Relaxed structures from a DFT study of O at the asymmetric 52.2° grain boundary (3 -4 0)/(2 -11 10) (Σ75) in CsCl-type RuAl

They can include metastable forms and reference structures, such as a clean host or a free molecule. Learned potentials proposed many of the starting structures, and made any amorphous part.

A form of the boundary (Al159O12Ru159), relaxed in r2SCAN:
330
Lattice="8.9491 0 0.005 -2.983 14.9152 0.0015 4.2643 -4.6904 33.2311" pbc="T T T"
Ru -1.492 7.458 0
Ru 1.489 7.454 0.011
Al 0.002 5.387 0.349
Al 2.981 5.392 0.343
Al 5.959 5.393 0.348
Ru 1.494 3.298 0.592
Ru 4.471 3.302 0.588
Ru 7.45 3.306 0.59
Al 0.008 1.191 0.826
Al 2.97 1.186 0.837
Al 5.963 1.187 0.809
Ru -1.498 14.015 1.24
Ru 1.499 14.025 1.23
Ru 4.479 14.024 1.229
Al 0.011 11.914 1.475
Al 2.991 11.917 1.487
Al 5.958 11.906 1.477
Ru -1.489 9.817 1.762
Ru 1.496 9.824 1.767
Ru 4.476 9.818 1.771
Al -0.001 7.763 2.139
Al 2.991 7.766 2.133
Al 5.959 7.763 2.135
Ru 1.498 5.674 2.467
Ru 4.466 5.697 2.464
Ru 7.448 5.698 2.456
Al -0.02 3.599 2.631
Al 2.992 3.59 2.629
Al 5.964 3.615 2.65
Ru 1.473 1.49 2.927
Ru 4.478 1.482 2.883
Ru 7.454 1.487 2.87
Al 0.001 14.345 3.345
Al 3.007 14.317 3.35
Al 5.949 14.328 3.355
Ru -1.48 12.21 3.56
Ru 1.494 12.225 3.575
Ru 4.486 12.199 3.592
Al 0 10.122 3.801
Al 2.992 10.132 3.817
Al 5.966 10.12 3.809
Ru 7.43 8.05 4.292
Ru 1.498 8.098 4.272
Ru 4.485 8.091 4.337
Al 0.03 6.022 4.569
Al 2.952 6.035 4.63
Al 5.935 6.01 4.614
Al 3.007 1.795 4.842
Al 5.989 1.801 4.78
Ru 1.496 3.866 4.757
Ru 4.41 3.927 4.759
Ru 7.5 3.943 4.781
Al 8.852 1.806 4.864
Ru 1.447 -0.226 5.512
Al 2.976 12.578 5.544
Al 6.004 12.582 5.529
Al 0.004 12.688 5.531
Ru 7.479 -0.317 5.597
Ru 4.515 -0.244 5.566
Al 0.041 8.34 6.363
Al 3.065 8.409 6.444
Al 5.931 8.275 6.641
Al 5.908 4.231 6.739
Ru 4.567 2.005 6.823
Ru 7.459 6.156 6.768
Ru 1.447 6.254 6.825
O 0.036 11.478 6.804
Ru 1.402 1.81 6.875
Ru 7.277 2.126 6.887
Ru 2.85 3.949 6.893
Ru 0.174 4.126 6.932
Ru 4.347 6.164 6.924
O 7.498 9.219 6.985
O 2.943 11.461 6.965
O 6.077 11.476 6.98
O 1.536 9.177 7.206
O 4.528 9.304 7.309
Al -1.334 10.845 7.745
Al 1.415 10.905 7.769
Al 4.498 11.048 7.831
Al 6.462 -0.938 8.077
Ru 4.092 -0.267 8.13
Ru 5.904 13.445 8.093
Ru 8.237 0.86 8.625
Al 1.734 0.154 8.689
Al 5.706 1.667 8.933
Ru 3.117 2.333 8.893
Ru 7.157 3.83 8.955
Ru 6.12 6.546 9.023
Al 0.667 2.986 9.077
Al 4.625 4.412 9.134
Ru 2.172 5.09 9.058
Al 8.68 5.873 9.114
Ru 1.225 7.943 9.173
Al 3.648 7.147 9.402
Al 7.64 8.591 9.634
Ru 5.123 9.24 9.635
Ru 0.129 10.707 9.933
Al 2.645 10.006 10.046
Ru 4.127 12.106 10.043
Al 6.545 11.387 10.154
Al 1.644 12.799 10.196
Ru -0.806 13.355 10.319
Ru 6.162 -0.102 10.532
Al 8.656 -0.802 10.583
Al 3.66 0.579 10.72
Ru 1.16 1.323 10.852
Al 7.62 2.048 10.908
Ru 5.12 2.76 11.014
Al 2.63 3.452 11.133
Ru 9.103 4.177 11.156
Al 6.603 4.88 11.23
Ru 4.115 5.539 11.319
Al 1.645 6.254 11.382
Ru 8.14 6.916 11.432
Al 5.651 7.584 11.55
Ru 3.151 8.275 11.709
Al 0.663 8.982 11.773
Ru 7.095 9.659 11.917
Al 4.624 10.378 11.979
Ru 2.142 11.115 12.17
Al -0.356 11.764 12.289
Al 6.621 -1.747 12.445
Ru 6.112 12.451 12.398
Ru 4.147 -1.07 12.55
Al 1.667 -0.399 12.648
Ru 8.114 0.345 12.779
Al 5.632 1.027 12.841
Ru 3.138 1.727 12.971
Al 9.591 2.463 13.071
Ru 7.11 3.149 13.146
Al 4.617 3.851 13.263
Ru 2.134 4.548 13.34
Al 8.596 5.246 13.423
Ru 6.121 5.932 13.499
Al 3.635 6.611 13.627
Ru 1.152 7.313 13.692
Al 7.619 7.985 13.785
Ru 5.121 8.689 13.894
Al 2.648 9.381 14.001
Ru 0.159 10.067 14.106
Al 6.624 10.751 14.226
Ru 4.134 11.474 14.317
Ru 2.133 -2.049 14.548
Al 1.638 12.174 14.454
Al 8.597 -1.342 14.654
Ru 6.112 -0.648 14.745
Al 3.63 0.038 14.837
Ru 10.093 0.747 14.939
Al 7.607 1.452 15.034
Ru 5.12 2.133 15.137
Al 2.632 2.845 15.228
Ru 9.097 3.54 15.339
Al 6.61 4.232 15.415
Ru 4.13 4.922 15.531
Al 1.644 5.623 15.61
Ru 8.11 6.312 15.712
Al 5.621 7.006 15.798
Ru 3.139 7.701 15.91
Al 0.656 8.387 15.999
Ru 7.118 9.076 16.106
Al 4.636 9.782 16.192
Ru 2.15 10.472 16.306
Al -0.337 11.166 16.401
Ru 6.123 11.872 16.508
Al 6.616 -2.342 16.615
Ru 4.126 -1.64 16.721
Al 10.586 -0.935 16.829
Ru 8.099 -0.24 16.924
Al 5.613 0.45 17.037
Ru 3.131 1.156 17.124
Al 9.593 1.845 17.23
Ru 7.11 2.531 17.32
Al 4.628 3.226 17.431
Ru 2.139 3.92 17.517
Al 8.605 4.609 17.62
Ru 6.119 5.31 17.698
Al 3.64 6 17.815
Ru 1.152 6.692 17.891
Al 7.617 7.387 18.002
Ru 5.129 8.099 18.093
Al 2.642 8.78 18.196
Ru 0.156 9.485 18.291
Al 6.619 10.193 18.393
Ru 4.137 10.88 18.485
Al 1.652 11.574 18.576
Ru 11.099 -2.634 18.68
Al 8.611 -1.942 18.776
Ru 6.115 -1.242 18.913
Al 3.625 -0.519 19.004
Ru 10.091 0.165 19.123
Al 7.601 0.851 19.229
Ru 5.128 1.543 19.335
Al 2.63 2.247 19.445
Ru 9.097 2.919 19.537
Al 6.614 3.621 19.602
Ru 4.128 4.3 19.731
Al 1.653 4.986 19.807
Ru 8.115 5.684 19.89
Al 5.633 6.381 19.967
Ru 3.139 7.082 20.084
Al 0.658 7.769 20.158
Ru 7.111 8.505 20.258
Al 4.617 9.205 20.389
Ru 2.136 9.887 20.451
Al 8.582 10.631 20.581
Ru 6.102 11.302 20.68
Ru 4.137 -2.219 20.832
Al 3.628 11.979 20.785
Al 10.605 -1.532 20.94
Ru 8.107 -0.883 21.06
Al 5.625 -0.146 21.251
Ru 3.154 0.573 21.312
Al 9.586 1.25 21.457
Ru 7.098 1.957 21.521
Al 4.598 2.647 21.68
Ru 2.109 3.315 21.797
Al 8.604 3.978 21.848
Ru 6.134 4.693 21.911
Al 3.646 5.352 21.999
Ru 1.146 6.055 22.074
Al 7.619 6.78 22.096
Ru 5.129 7.472 22.215
Al 2.629 8.184 22.322
Ru 9.089 8.909 22.378
Al 6.589 9.653 22.509
Al 1.593 11.034 22.647
Ru 4.087 10.334 22.697
Ru 11.055 -3.123 22.91
Al 8.605 -2.567 23.034
Al 3.704 -1.155 23.076
Ru 6.123 -1.874 23.187
Al 7.604 0.226 23.184
Ru 10.12 -0.475 23.296
Ru 5.126 0.992 23.594
Al 2.609 1.641 23.596
Al 6.601 3.085 23.828
Ru 9.024 2.289 24.057
Al 1.569 4.359 24.115
Al 5.624 5.82 24.096
Ru 4.129 3.686 24.207
Ru 8.077 5.142 24.172
Al 9.582 7.246 24.152
Ru 3.092 6.402 24.274
Ru 7.132 7.899 24.336
Al 4.543 8.564 24.296
Al 8.515 10.078 24.541
Ru 2.012 9.372 24.604
Ru 4.345 -3.213 25.136
Ru 6.157 10.499 25.1
Al 3.787 11.17 25.153
Al 5.751 -0.816 25.399
Al 8.834 -0.673 25.46
Al 11.583 -0.613 25.485
O 5.721 0.927 25.921
O 8.713 1.055 26.023
O 4.172 -1.244 26.25
O 2.751 1.013 26.245
O 7.306 -1.229 26.264
Ru 5.902 4.068 26.306
Ru 10.075 6.106 26.298
Ru 7.399 6.283 26.337
Ru 2.972 8.106 26.343
O 10.213 -1.246 26.425
Ru 8.802 3.978 26.405
Ru 5.682 8.227 26.406
Ru 8.847 8.422 26.355
Ru 2.79 4.076 26.461
Al 4.341 6.001 26.491
Al 4.318 1.957 26.588
Al 7.184 1.822 26.785
Al 10.208 1.892 26.867
Ru 2.77 10.549 27.633
Al 10.245 -2.456 27.699
Al 4.245 -2.35 27.701
Al 7.273 -2.346 27.686
Ru 5.734 10.476 27.664
Ru 8.802 10.458 27.717
Ru 2.749 6.289 28.449
Al 1.397 8.426 28.366
Al 4.26 8.431 28.449
Al 7.242 8.437 28.388
Ru 5.839 6.305 28.47
Ru 8.753 6.366 28.473
Al 4.314 4.222 28.615
Al 7.297 4.197 28.6
Al 10.219 4.21 28.661
Ru 5.764 2.141 28.893
Ru 2.819 2.182 28.938
Ru 8.751 2.134 28.958
Al 4.283 0.112 29.421
Al 7.257 0.1 29.413
Al 10.249 0.11 29.428
Ru 5.763 -1.967 29.638
Ru 8.755 -1.993 29.654
Ru 11.729 -1.978 29.67
Al 4.3 -4.097 29.875
Al 7.242 -4.086 29.88
Al 10.248 -4.113 29.885
Ru 5.771 8.75 30.347
Ru 8.776 8.741 30.302
Ru 2.795 8.745 30.36
Al 4.285 6.617 30.58
Al 7.257 6.642 30.6
Al 10.269 6.633 30.599
Ru 2.801 4.534 30.774
Ru 5.783 4.535 30.765
Ru 8.751 4.558 30.762
Al 4.29 2.469 31.095
Al 7.258 2.466 31.097
Al 10.25 2.469 31.091
Ru 5.773 0.414 31.458
Ru 8.753 0.408 31.462
Ru 11.738 0.415 31.468
Al 7.258 -1.685 31.743
Al 4.291 -1.674 31.753
Al 10.238 -1.682 31.755
Ru 5.77 -3.792 32.001
Ru 8.751 -3.793 32
Ru 11.747 -3.783 31.99
Al 4.286 9.045 32.421
Al 7.28 9.046 32.392
Al 10.241 9.041 32.404
Ru 2.799 6.926 32.639
Ru 5.778 6.93 32.642
Ru 8.755 6.934 32.638
Al 4.29 4.839 32.881
Al 7.268 4.84 32.887
Al 10.247 4.845 32.881
Ru 8.76 2.778 33.219

A form of the boundary (Al159O12Ru159), relaxed in r2SCAN:
330
Lattice="8.9491 0 0.0073 -2.983 14.9152 0.0022 4.1653 -5.1784 33.1555" pbc="T T T"
Ru -1.492 7.458 0
Al -0.005 5.378 0.345
Al 2.983 5.386 0.341
Al 5.965 5.383 0.358
Ru 1.5 3.289 0.602
Ru 4.464 3.29 0.602
Ru 7.452 3.294 0.611
Al 0.005 1.187 0.835
Al 2.969 1.182 0.838
Al 5.965 1.182 0.822
Ru -1.496 14.021 1.247
Ru 1.49 14.03 1.235
Ru 4.484 14.026 1.234
Al 0.002 11.92 1.463
Al 2.983 11.924 1.48
Al 5.971 11.913 1.466
Ru 1.493 9.831 1.747
Ru -1.483 9.833 1.755
Ru 4.475 9.828 1.758
Al -0.002 7.763 2.116
Al 2.99 7.766 2.098
Al 5.967 7.765 2.121
Ru 1.5 5.682 2.436
Ru 4.462 5.686 2.454
Ru 7.456 5.68 2.467
Al 0.022 3.603 2.65
Al 2.98 3.597 2.685
Al 5.933 3.604 2.651
Ru 1.476 1.484 2.943
Ru 4.469 1.475 2.904
Ru 7.457 1.498 2.899
Al 3.018 14.317 3.336
Al 5.959 14.328 3.38
Al -0.029 14.353 3.4
Ru -1.478 12.216 3.579
Ru 1.475 12.246 3.571
Ru 4.487 12.199 3.576
Al 0.019 10.131 3.787
Al 2.977 10.148 3.794
Al 5.966 10.114 3.787
Ru 1.517 8.098 4.23
Ru 7.461 8.06 4.248
Ru 4.458 8.09 4.284
Al 0.067 6.015 4.55
Al 2.945 5.986 4.584
Al 5.925 6.038 4.566
Al 5.971 1.759 4.816
Ru 1.442 3.877 4.805
Ru 4.52 3.922 4.824
Ru 7.438 3.947 4.779
Al 3.003 1.799 4.874
Al 8.872 1.804 4.883
Ru 4.55 -0.282 5.54
Al 2.976 12.538 5.521
Al 5.993 12.51 5.533
Ru 7.483 -0.36 5.633
Al -0.018 12.7 5.578
Ru 1.37 -0.228 5.683
Al 0.163 8.37 6.31
Al 3.01 8.343 6.407
Al 5.874 8.351 6.413
Ru 7.461 6.346 6.668
Al 2.948 4.081 6.797
Ru 1.445 6.199 6.806
Ru 4.434 6.161 6.801
O 0.032 11.403 6.783
Ru 1.463 1.973 6.881
Ru 4.529 2.034 6.864
Ru 7.284 2.007 6.888
Ru 6.144 4.266 6.937
O 7.516 9.093 6.931
O 6.058 11.282 6.901
Ru 8.769 4.121 6.967
O 2.946 11.434 6.954
O 1.57 9.168 7.245
O 4.487 9.196 7.284
Al -1.334 10.739 7.719
Al 1.413 10.895 7.789
Al 4.483 10.919 7.812
Ru 4.12 -0.441 8.041
Al 6.465 -1.252 8.134
Ru 5.928 13.172 8.087
Al 1.721 -0.054 8.488
Ru 8.195 0.608 8.574
Al 5.687 1.37 8.899
Ru 3.082 2.117 8.859
Al 0.573 2.777 9.048
Ru 2.086 4.855 9.022
Ru 6.111 6.229 8.982
Ru 7.108 3.458 9.093
Al 4.587 4.165 9.095
Al 8.609 5.649 9.078
Ru 1.148 7.745 9.147
Al 3.592 6.898 9.321
Al 7.578 8.36 9.572
Ru 5.068 8.998 9.581
Ru 0.076 10.485 9.922
Al 2.59 9.762 10.009
Ru 4.07 11.844 10.049
Al 6.497 11.16 10.109
Al 1.588 12.565 10.179
Ru -0.858 13.153 10.219
Al 8.604 -1.035 10.541
Ru 6.109 -0.358 10.522
Al 3.614 0.346 10.647
Ru 1.143 1.072 10.777
Al 7.602 1.726 10.923
Ru 5.074 2.503 10.984
Al 2.571 3.225 11.099
Ru 9.033 3.93 11.14
Al 6.533 4.65 11.237
Ru 4.065 5.298 11.267
Al 1.599 6.013 11.301
Ru 8.09 6.676 11.383
Al 5.6 7.345 11.497
Ru 3.103 8.029 11.66
Al 0.615 8.738 11.743
Ru 7.051 9.421 11.869
Al 4.584 10.123 11.943
Ru 2.093 10.87 12.139
Al -0.407 11.546 12.236
Ru 6.069 12.214 12.354
Al 3.591 12.922 12.427
Ru 4.098 -1.304 12.507
Al 1.63 -0.637 12.592
Ru 8.083 0.087 12.763
Al 5.592 0.776 12.816
Ru 3.096 1.489 12.923
Al 9.554 2.208 13.023
Ru 7.064 2.9 13.117
Al 4.571 3.615 13.225
Ru 2.086 4.308 13.308
Al 8.545 5.006 13.393
Ru 6.073 5.699 13.472
Al 3.589 6.368 13.58
Ru 1.108 7.063 13.644
Al 7.579 7.748 13.74
Ru 5.077 8.443 13.852
Al 2.601 9.133 13.961
Ru 0.112 9.833 14.061
Al 6.58 10.511 14.18
Ru 4.09 11.225 14.28
Al 1.593 11.938 14.414
Ru -0.893 12.63 14.507
Al 8.556 -1.596 14.627
Ru 6.071 -0.89 14.714
Al 3.587 -0.199 14.796
Ru 10.053 0.5 14.902
Al 7.565 1.211 15.007
Ru 5.077 1.892 15.099
Al 2.591 2.599 15.19
Ru 9.059 3.294 15.298
Al 6.567 3.989 15.38
Ru 4.086 4.682 15.494
Al 1.597 5.381 15.579
Ru 8.063 6.072 15.674
Al 5.575 6.767 15.766
Ru 3.092 7.455 15.867
Al 0.611 8.146 15.953
Ru 7.073 8.838 16.063
Al 4.588 9.534 16.152
Ru 2.101 10.231 16.263
Al -0.382 10.928 16.359
Ru 6.079 11.623 16.471
Al 6.571 -2.584 16.577
Ru 4.079 -1.876 16.682
Al 10.54 -1.181 16.794
Ru 8.057 -0.484 16.891
Al 5.57 0.213 17.001
Ru 3.085 0.909 17.09
Al 9.548 1.601 17.201
Ru 7.066 2.292 17.287
Al 4.583 2.98 17.387
Ru 2.095 3.675 17.48
Al 8.561 4.366 17.575
Ru 6.072 5.065 17.66
Al 3.591 5.758 17.773
Ru 1.1 6.453 17.856
Al 7.568 7.148 17.963
Ru 5.082 7.855 18.055
Al 2.594 8.536 18.146
Ru 0.106 9.247 18.252
Al 6.572 9.946 18.357
Ru 4.087 10.637 18.44
Al 1.602 11.343 18.526
Ru 11.052 -2.883 18.647
Al 8.566 -2.191 18.739
Ru 6.069 -1.478 18.874
Al 3.579 -0.764 18.974
Ru 10.046 -0.086 19.092
Al 7.558 0.614 19.193
Ru 5.081 1.304 19.302
Al 2.58 1.999 19.414
Ru 9.051 2.684 19.51
Al 6.569 3.379 19.574
Ru 4.085 4.048 19.682
Al 1.613 4.741 19.761
Ru 8.072 5.44 19.846
Al 5.587 6.132 19.929
Ru 3.095 6.847 20.037
Al 0.605 7.539 20.131
Ru 7.062 8.258 20.231
Al 4.567 8.971 20.337
Ru 2.075 9.66 20.391
Al 8.528 10.384 20.561
Ru 6.061 11.051 20.646
Al 6.567 -3.175 20.727
Ru 4.089 -2.467 20.8
Al 10.565 -1.799 20.918
Ru 8.065 -1.123 21.014
Al 5.575 -0.376 21.21
Ru 3.107 0.326 21.284
Al 9.544 1.009 21.411
Ru 7.056 1.718 21.494
Al 4.558 2.402 21.657
Ru 2.068 3.071 21.771
Al 8.559 3.734 21.853
Ru 6.093 4.449 21.886
Al 3.625 5.097 21.917
Ru 1.126 5.817 22.014
Al 7.587 6.522 22.055
Ru 5.084 7.244 22.17
Al 2.556 8.021 22.231
Ru 9.015 8.675 22.376
Al 6.545 9.401 22.507
Ru 4.049 10.105 22.632
Al 1.554 10.782 22.612
Ru 11.017 -3.406 22.935
Al 8.57 -2.818 22.975
Al 3.661 -1.413 23.044
Ru 6.088 -2.097 23.104
Al 7.568 -0.015 23.145
Ru 10.083 -0.738 23.232
Ru 5.09 0.749 23.573
Al 2.581 1.387 23.582
Al 6.566 2.849 23.833
Ru 9.011 2.002 24.007
Al 1.549 4.098 24.075
Ru 8.072 4.892 24.132
Al 5.571 5.582 24.058
Ru 3.051 6.29 24.061
Al 9.586 6.97 24.105
Ru 4.048 3.518 24.171
Ru 7.076 7.63 24.295
Al 4.472 8.377 24.255
Ru 1.963 9.139 24.58
Al 8.437 9.801 24.666
Al 3.693 10.999 25.02
Ru 4.23 -3.425 25.066
Ru 6.039 10.188 25.113
Al 5.675 -1.172 25.342
Al 8.745 -1.148 25.364
Al 11.492 -0.992 25.435
O 5.671 0.551 25.869
O 8.588 0.579 25.909
O 7.213 -1.687 26.2
O 2.642 0.654 26.222
Ru 4.015 5.481 26.217
Ru 1.389 5.626 26.187
O 4.1 -1.535 26.253
Ru 8.714 3.548 26.348
Ru 2.874 7.74 26.265
Ru 5.63 7.713 26.29
Ru 8.695 7.774 26.273
O 10.126 -1.656 26.371
Ru 5.725 3.586 26.353
Al 7.21 5.666 26.356
Ru 2.697 3.401 26.485
Al 4.284 1.396 26.741
Al 7.148 1.404 26.746
Al 9.995 1.377 26.843
Ru 8.788 9.975 27.471
Ru 2.676 10.107 27.521
Al 10.176 -2.953 27.575
Al 4.165 -2.763 27.62
Al 7.182 -2.791 27.633
Ru 5.608 10.029 27.614
Ru 5.639 5.825 28.33
Ru 8.716 5.87 28.349
Al 1.286 7.943 28.271
Al 7.156 7.948 28.28
Al 4.188 7.988 28.337
Ru 2.72 5.8 28.374
Al 4.233 3.709 28.588
Al 10.091 3.732 28.604
Al 7.213 3.761 28.57
Ru 8.641 1.649 28.923
Ru 2.698 1.687 28.906
Ru 5.7 1.657 28.87
Al 4.193 -0.367 29.367
Al 7.182 -0.401 29.36
Al 10.14 -0.384 29.366
Ru 5.672 -2.452 29.578
Ru 8.683 -2.499 29.582
Ru 11.637 -2.469 29.575
Al 4.2 -4.581 29.773
Al 7.141 -4.57 29.817
Al 10.187 -4.606 29.753
Ru 5.69 8.272 30.25
Ru 8.682 8.263 30.211
Ru 2.702 8.249 30.255
Al 4.226 6.143 30.502
Al 10.137 6.144 30.503
Al 7.179 6.15 30.468
Ru 2.703 4.067 30.686
Ru 5.697 4.062 30.7
Ru 8.658 4.065 30.718
Al 4.191 1.982 31.033
Al 10.161 1.984 31.038
Al 7.168 1.981 31.055
Ru 5.683 -0.081 31.396
Ru 8.666 -0.084 31.407
Ru 11.642 -0.086 31.399
Al 4.187 -2.165 31.688
Al 7.175 -2.177 31.673
Al 10.156 -2.173 31.691
Ru 5.674 -4.279 31.92
Ru 8.669 -4.283 31.918
Ru 11.654 -4.274 31.907
Al 4.193 8.565 32.331
Al 7.189 8.565 32.316
Al 10.154 8.56 32.319
Ru 2.706 6.453 32.543
Ru 5.695 6.457 32.552
Ru 8.659 6.458 32.552
Al 4.194 4.364 32.795
Al 7.176 4.361 32.812
Al 10.163 4.369 32.809
Ru 5.676 2.288 33.155
Ru 8.648 2.281 33.154
